Relaxed surfaces of PdGeO4Rb2 (P42/m)

Miller indices refer to the conventional cell with roughly a = 5.5 Å, c = 9.8 Å. A slab's termination, or an adsorbate's site, needn't be the most stable one. Unless it was free, the lattice is the bulk crystal's, which may come from another functional.

A (112) slab (8 Ge, 32 O, 8 Pd and 16 Rb atoms), relaxed in r2SCAN with the first 28 atoms held:
64
Lattice="7.7053 0 0 0 12.0749 0 0 0 28.1095" pbc="T T F"
O 7.136 2.044 12.084
O 6.314 11.458 12.426
Ge 0 0.451 12.572
Rb 3.853 0.451 12.572
Rb 1.926 3.47 12.572
Pd 5.779 3.47 12.572
Rb 0 6.489 12.572
Ge 3.853 6.489 12.572
Rb 1.926 9.508 12.572
Pd 5.779 9.508 12.572
O 5.244 7.557 12.717
O 4.422 4.896 13.059
O 2.461 6.83 13.594
O 7.136 4.214 13.883
O 0.569 0.268 14.227
O 5.244 9.727 14.516
O 3.283 11.66 15.05
O 2.461 9 15.392
Pd 1.926 1.012 15.538
Rb 5.779 1.012 15.538
Ge 0 4.03 15.538
Rb 3.853 4.03 15.538
Pd 1.926 7.049 15.538
Rb 5.779 7.049 15.538
Rb 0 10.068 15.538
Ge 3.853 10.068 15.538
O 1.392 5.098 15.683
O 0.569 2.438 16.025
O 6.542 8.742 8.081
O 5.34 3.101 8.739
Rb 5.636 5.905 8.987
Rb 3.825 8.851 9.035
Rb 0.275 2.658 9.229
O 3.09 1.318 9.299
Ge 7.474 8.873 9.507
O 2.626 4.076 9.568
O 1.196 9.958 9.631
Rb 5.804 11.982 9.563
Ge 3.94 2.868 9.698
Pd 1.895 11.838 9.709
Pd 1.9 5.905 9.9
O 0.457 7.282 9.994
O 6.177 9.328 10.649
O 3.424 6.712 10.847
O 4.361 2.686 11.403
O 1.427 0.068 11.591
O 6.279 4.414 16.519
O 3.344 1.796 16.706
O 4.281 9.845 17.262
O 1.528 7.229 17.46
O 7.248 9.275 18.116
Pd 5.805 10.652 18.209
Ge 3.765 1.614 18.411
Pd 5.81 4.719 18.4
O 5.08 0.406 18.541
Rb 1.901 4.574 18.546
O 6.509 6.599 18.479
Ge 0.232 7.684 18.603
O 4.615 3.164 18.81
Rb 7.431 1.823 18.881
Rb 3.88 7.705 19.074
Rb 2.069 10.652 19.123
O 2.366 1.381 19.37
O 1.164 7.814 20.028

A (001) slab (8 Ge, 32 O, 8 Pd and 16 Rb atoms), relaxed in r2SCAN:
64
Lattice="7.7053 0 0 0 7.7053 0 0 0 34.4936" pbc="T T F"
Rb 1.926 1.926 8.408
O 3.143 4.302 8.843
Pd 1.926 5.779 8.829
O 0.71 7.256 8.843
Rb 6.76 4.063 9.544
Rb 4.798 7.495 9.544
O 7.122 1.578 10.22
O 4.436 2.275 10.22
Ge 0.276 0.142 10.504
Ge 3.576 3.711 10.504
O 4.527 5.115 11.038
O 7.031 6.443 11.038
O 1.793 0.473 11.363
O 2.06 3.38 11.363
Pd 5.779 5.779 12.447
Rb 5.779 1.926 12.613
Rb 1.926 5.779 12.648
Pd 1.926 1.926 12.747
O 4.831 4.665 13.844
O 6.727 6.893 13.844
O 1.658 0.522 14.209
O 2.195 3.331 14.209
Ge 3.692 3.916 14.939
Rb 7.367 4.051 14.87
Rb 4.191 7.507 14.87
Ge 0.16 7.642 14.939
O 7.064 1.372 15.578
O 4.494 2.481 15.578
O 3.306 5.195 16.09
O 0.547 6.363 16.09
Rb 1.926 1.926 16.891
Pd 5.779 1.926 17.046
Pd 1.926 5.779 17.448
Rb 5.779 5.779 17.602
O 7.158 1.343 18.404
O 4.4 2.51 18.404
O 3.211 5.225 18.916
O 0.642 6.333 18.916
Ge 7.545 0.063 19.554
Rb 3.514 0.198 19.624
Rb 0.338 3.655 19.624
Ge 4.013 3.789 19.554
O 5.511 4.374 20.285
O 6.047 7.184 20.285
O 0.978 0.813 20.649
O 2.875 3.04 20.649
Pd 5.779 5.779 21.746
Rb 5.779 1.926 21.845
Rb 1.926 5.779 21.881
Pd 1.926 1.926 22.047
O 5.645 4.326 23.13
O 5.913 7.232 23.13
O 0.675 1.262 23.455
O 3.178 2.59 23.455
Ge 4.129 3.994 23.99
Ge 7.429 7.564 23.99
O 3.27 5.43 24.274
O 0.583 6.128 24.274
Rb 2.907 0.21 24.95
Rb 0.945 3.642 24.95
O 6.995 0.449 25.65
Pd 5.779 1.926 25.664
O 4.563 3.403 25.65
Rb 5.779 5.779 26.086

A (113) slab (10 Ge, 40 O, 10 Pd and 20 Rb atoms), relaxed in r2SCAN with the first 28 atoms held:
80
Lattice="7.7053 0 0 3.8527 14.833 0 0 0 27.3699" pbc="T T F"
Rb 1.926 1.412 11.572
Pd 5.779 1.412 11.572
O 6.314 3.353 11.82
O 3.283 10.796 11.798
O 7.136 6.028 12.017
O 6.314 13.417 12.038
Rb 3.853 4.37 12.176
Ge 7.705 4.37 12.176
Rb 1.926 7.328 12.779
Pd 5.779 7.328 12.779
Ge 3.853 10.286 13.383
Rb 7.705 10.286 13.383
O 5.244 1.238 13.521
O 4.422 8.628 13.542
O 5.244 11.303 13.739
O 8.275 3.859 13.761
Pd 5.779 13.243 13.987
Rb 9.632 13.243 13.987
O 2.461 0.351 14.234
O 7.136 7.794 14.213
O 3.283 3.026 14.431
O 10.166 10.415 14.453
Ge 3.853 1.368 14.59
Rb 7.705 1.368 14.59
Pd 1.926 4.326 15.194
Rb 5.779 4.326 15.194
Rb 3.853 7.284 15.798
Ge 7.705 7.284 15.798
O 7.462 0.19 7.467
Rb 9.252 12.622 7.947
Rb 3.969 1.493 8.152
O 8.393 3.001 8.31
Rb 8.19 7.635 8.483
Pd 5.3 14.412 8.537
Ge 7.693 1.439 8.686
O 5.38 7.711 8.915
O 8.425 10.196 8.858
Pd 1.856 4.431 9.172
O 3.248 5.807 9.162
Rb 6.05 4.85 9.349
O 7.088 13.86 9.348
O 6.225 1.645 9.608
Ge 3.978 7.347 9.833
O 2.633 8.468 9.952
Rb 5.882 10.258 10.077
Pd 9.569 10.295 10.362
Rb 3.801 13.204 11.031
Ge 7.687 13.368 10.963
O 1.375 4.087 11.067
O 8.35 11.754 11.079
O 9.105 14.348 11.312
O 4.395 6.789 11.458
O 9.186 8.204 15.871
O 5.281 13.125 15.917
O 8.126 5.609 16.103
Rb 5.383 10.346 16.245
O 4.16 0.952 16.275
Pd 9.821 10.023 16.41
O 10.312 14.317 16.37
O 3.273 4.839 16.549
Ge 3.872 13.245 17.013
Pd 5.908 1.259 17.124
O 10.694 11.686 17.136
O 6.772 8.001 17.223
Rb 7.86 12.928 17.395
O 5.31 3.1 17.707
O 7.591 1.54 17.794
Ge 3.879 4.061 18.034
O 9.394 9.472 18.329
Rb 2.329 0.898 18.537
Ge 7.679 9.253 18.562
O 6.685 10.617 18.583
O 4.541 13.506 18.57
O 4.608 5.587 18.703
Pd 6.039 6.867 18.746
Rb 2.063 6.625 18.832
Rb 7.606 3.898 18.895
O 2.627 3.582 19.08
Rb 4.063 11.065 19.634
O 7.401 7.935 19.705

A (113) slab (10 Ge, 40 O, 10 Pd and 20 Rb atoms), relaxed in r2SCAN with the first 28 atoms held:
80
Lattice="7.7053 0 0 3.8527 14.833 0 0 0 27.3699" pbc="T T F"
Rb 1.926 1.412 11.572
Pd 5.779 1.412 11.572
O 6.314 3.353 11.82
O 3.283 10.796 11.798
O 7.136 6.028 12.017
O 6.314 13.417 12.038
Rb 3.853 4.37 12.176
Ge 7.705 4.37 12.176
Rb 1.926 7.328 12.779
Pd 5.779 7.328 12.779
Ge 3.853 10.286 13.383
Rb 7.705 10.286 13.383
O 5.244 1.238 13.521
O 4.422 8.628 13.542
O 5.244 11.303 13.739
O 8.275 3.859 13.761
Pd 5.779 13.243 13.987
Rb 9.632 13.243 13.987
O 2.461 0.351 14.234
O 7.136 7.794 14.213
O 3.283 3.026 14.431
O 10.166 10.415 14.453
Ge 3.853 1.368 14.59
Rb 7.705 1.368 14.59
Pd 1.926 4.326 15.194
Rb 5.779 4.326 15.194
Rb 3.853 7.284 15.798
Ge 7.705 7.284 15.798
O 7.459 0.185 7.469
Rb 9.258 12.635 7.948
Rb 3.957 1.503 8.161
O 8.402 2.994 8.31
Rb 8.199 7.632 8.481
Pd 5.298 14.408 8.537
Ge 7.693 1.437 8.686
O 5.391 7.71 8.919
O 8.438 10.199 8.852
Pd 1.861 4.431 9.171
O 3.252 5.811 9.158
Rb 6.054 4.849 9.348
O 7.087 13.859 9.349
O 6.225 1.646 9.607
Ge 3.983 7.348 9.831
O 2.643 8.475 9.94
Rb 5.885 10.26 10.067
Pd 9.574 10.3 10.36
Rb 3.803 13.207 11.033
Ge 7.687 13.367 10.963
O 1.374 4.088 11.067
O 8.346 11.752 11.077
O 9.105 14.347 11.311
O 4.394 6.791 11.458
O 9.185 8.207 15.865
O 5.287 13.121 15.914
O 8.125 5.61 16.104
Rb 5.393 10.344 16.245
O 4.165 0.922 16.268
Pd 9.826 10.022 16.409
O 10.318 14.309 16.374
O 3.27 4.843 16.552
Ge 3.88 13.243 17.017
Pd 5.914 1.266 17.104
O 10.708 11.677 17.133
O 6.776 8 17.226
Rb 7.867 12.93 17.402
O 7.627 1.596 17.677
O 5.31 3.1 17.698
Ge 3.882 4.063 18.033
O 9.404 9.466 18.327
Rb 2.321 0.901 18.518
Ge 7.688 9.25 18.562
O 6.697 10.616 18.582
O 4.557 13.492 18.571
O 4.615 5.587 18.702
Pd 6.046 6.867 18.75
Rb 7.621 3.919 18.853
Rb 2.08 6.631 18.861
O 2.637 3.583 19.087
Rb 4.08 11.057 19.635
O 7.409 7.936 19.708

A (113) slab (20 Ge, 80 O, 20 Pd and 40 Rb atoms), relaxed in r2SCAN with the first 60 atoms held:
160
Lattice="7.7053 0 0 0 29.666 0 0 0 27.9736" pbc="T T F"
O 6.314 3.353 11.82
O 3.283 10.796 11.798
O 2.461 18.186 11.82
O 7.136 25.629 11.798
O 7.136 6.028 12.017
O 6.314 13.417 12.038
O 3.283 20.861 12.017
O 2.461 28.251 12.038
Ge 0 4.37 12.176
Rb 3.853 4.37 12.176
Rb 0 19.203 12.176
Ge 3.853 19.203 12.176
Rb 1.926 7.328 12.779
Pd 5.779 7.328 12.779
Pd 1.926 22.161 12.779
Rb 5.779 22.161 12.779
Rb 0 10.286 13.383
Ge 3.853 10.286 13.383
Ge 0 25.119 13.383
Rb 3.853 25.119 13.383
O 5.244 1.238 13.521
O 4.422 8.628 13.542
O 1.392 16.071 13.521
O 0.569 23.461 13.542
O 5.244 11.303 13.739
O 1.392 26.136 13.739
O 0.569 3.859 13.761
O 4.422 18.692 13.761
Rb 1.926 13.243 13.987
Pd 5.779 13.243 13.987
Pd 1.926 28.076 13.987
Rb 5.779 28.076 13.987
O 2.461 0.351 14.234
O 7.136 7.794 14.213
O 6.314 15.184 14.234
O 3.283 22.627 14.213
O 3.283 3.026 14.431
O 7.136 17.859 14.431
O 2.461 10.415 14.453
O 6.314 25.248 14.453
Rb 0 1.368 14.59
Ge 3.853 1.368 14.59
Ge 0 16.201 14.59
Rb 3.853 16.201 14.59
Pd 1.926 4.326 15.194
Rb 5.779 4.326 15.194
Rb 1.926 19.159 15.194
Pd 5.779 19.159 15.194
Ge 0 7.284 15.798
Rb 3.853 7.284 15.798
Rb 0 22.117 15.798
Ge 3.853 22.117 15.798
O 5.244 13.069 15.935
O 1.392 27.902 15.935
O 0.569 5.626 15.957
O 4.422 20.459 15.957
O 4.422 0.857 16.176
O 1.392 8.301 16.154
O 0.569 15.69 16.176
O 5.244 23.134 16.154
O 7.447 0.223 7.52
Rb 5.464 27.649 7.851
Rb 3.826 1.602 8.167
O 0.633 3.022 8.34
Rb 7.578 15.373 8.284
O 4.258 18.609 8.324
Rb 4.497 22.672 8.322
Pd 1.415 29.28 8.593
Ge 7.63 1.475 8.746
Rb 0.301 7.682 8.692
O 4.664 25.241 8.774
O 5.195 7.767 8.868
O 1.786 22.623 8.99
Pd 1.783 4.461 9.194
O 3.145 5.849 9.212
Pd 5.634 19.696 9.244
Rb 1.9 19.804 9.22
O 7.045 21.02 9.155
Rb 5.948 4.898 9.365
O 6.826 12.989 9.356
O 5.077 15.953 9.391
Ge 4.001 17.249 9.424
O 3.211 28.674 9.356
O 6.961 23.841 9.531
O 6.115 1.69 9.591
O 0.259 10.057 9.649
Rb 5.369 10.535 9.609
O 2.311 16.815 9.562
Ge 0.28 22.445 9.795
Rb 2.05 25.297 9.801
Ge 3.867 7.394 9.88
O 2.503 8.481 10.099
Pd 5.781 25.272 10.298
Rb 3.79 13.555 10.476
Pd 1.754 10.316 10.666
O 0.925 14.679 10.778
O 4.912 18.6 10.791
Ge 7.622 13.195 10.862
Ge 3.834 28.188 10.957
O 1.371 4.04 11.082
O 4.477 26.574 11.141
Rb 7.638 28.068 11.058
O 5.214 29.206 11.327
O 0.499 21.749 11.425
O 4.4 6.78 11.454
O 1.053 12 11.477
Pd 1.793 16.35 11.491
Pd 5.708 1.459 11.568
Rb 2.107 1.397 11.72
Rb 6.261 16.151 11.747
Rb 5.297 10.336 16.226
Rb 1.746 25.09 16.254
Pd 5.85 25.027 16.405
O 3.353 4.737 16.549
Pd 2.059 10.137 16.483
O 2.8 14.487 16.497
O 7.158 19.707 16.519
O 6.344 26.947 16.647
O 7.081 29.579 16.832
O 2.482 22.447 16.892
Rb 3.92 28.085 16.916
Ge 0.019 27.965 17.017
Ge 3.936 13.292 17.112
O 6.646 7.887 17.182
O 2.928 11.808 17.196
Pd 2.098 16.171 17.308
Rb 0.062 12.932 17.498
Pd 5.777 1.215 17.676
O 1.349 18.005 17.874
Ge 7.691 19.093 18.094
Rb 1.802 1.19 18.173
Ge 3.572 4.042 18.179
O 3.594 16.43 18.325
O 4.597 2.646 18.442
O 1.542 9.672 18.412
Rb 6.189 15.952 18.365
O 5.443 24.797 18.383
Ge 7.557 9.238 18.55
O 6.481 10.534 18.583
O 4.732 13.498 18.618
Rb 5.61 21.589 18.609
O 0.641 27.478 18.618
Pd 5.924 6.791 18.729
O 4.513 5.467 18.818
Rb 1.953 6.683 18.754
O 0.708 20.638 18.761
Pd 2.07 22.026 18.779
O 2.067 3.864 18.984
O 6.363 18.719 19.106
O 6.894 1.246 19.2
Ge 3.928 25.012 19.228
Rb 3.552 18.805 19.282
Pd 2.438 26.873 19.38
O 7.3 7.878 19.65
O 3.22 23.465 19.634
Rb 7.061 3.815 19.652
Rb 3.98 11.114 19.69
Rb 0.027 24.885 19.807
Rb 6.094 28.503 20.123
O 4.111 26.264 20.454
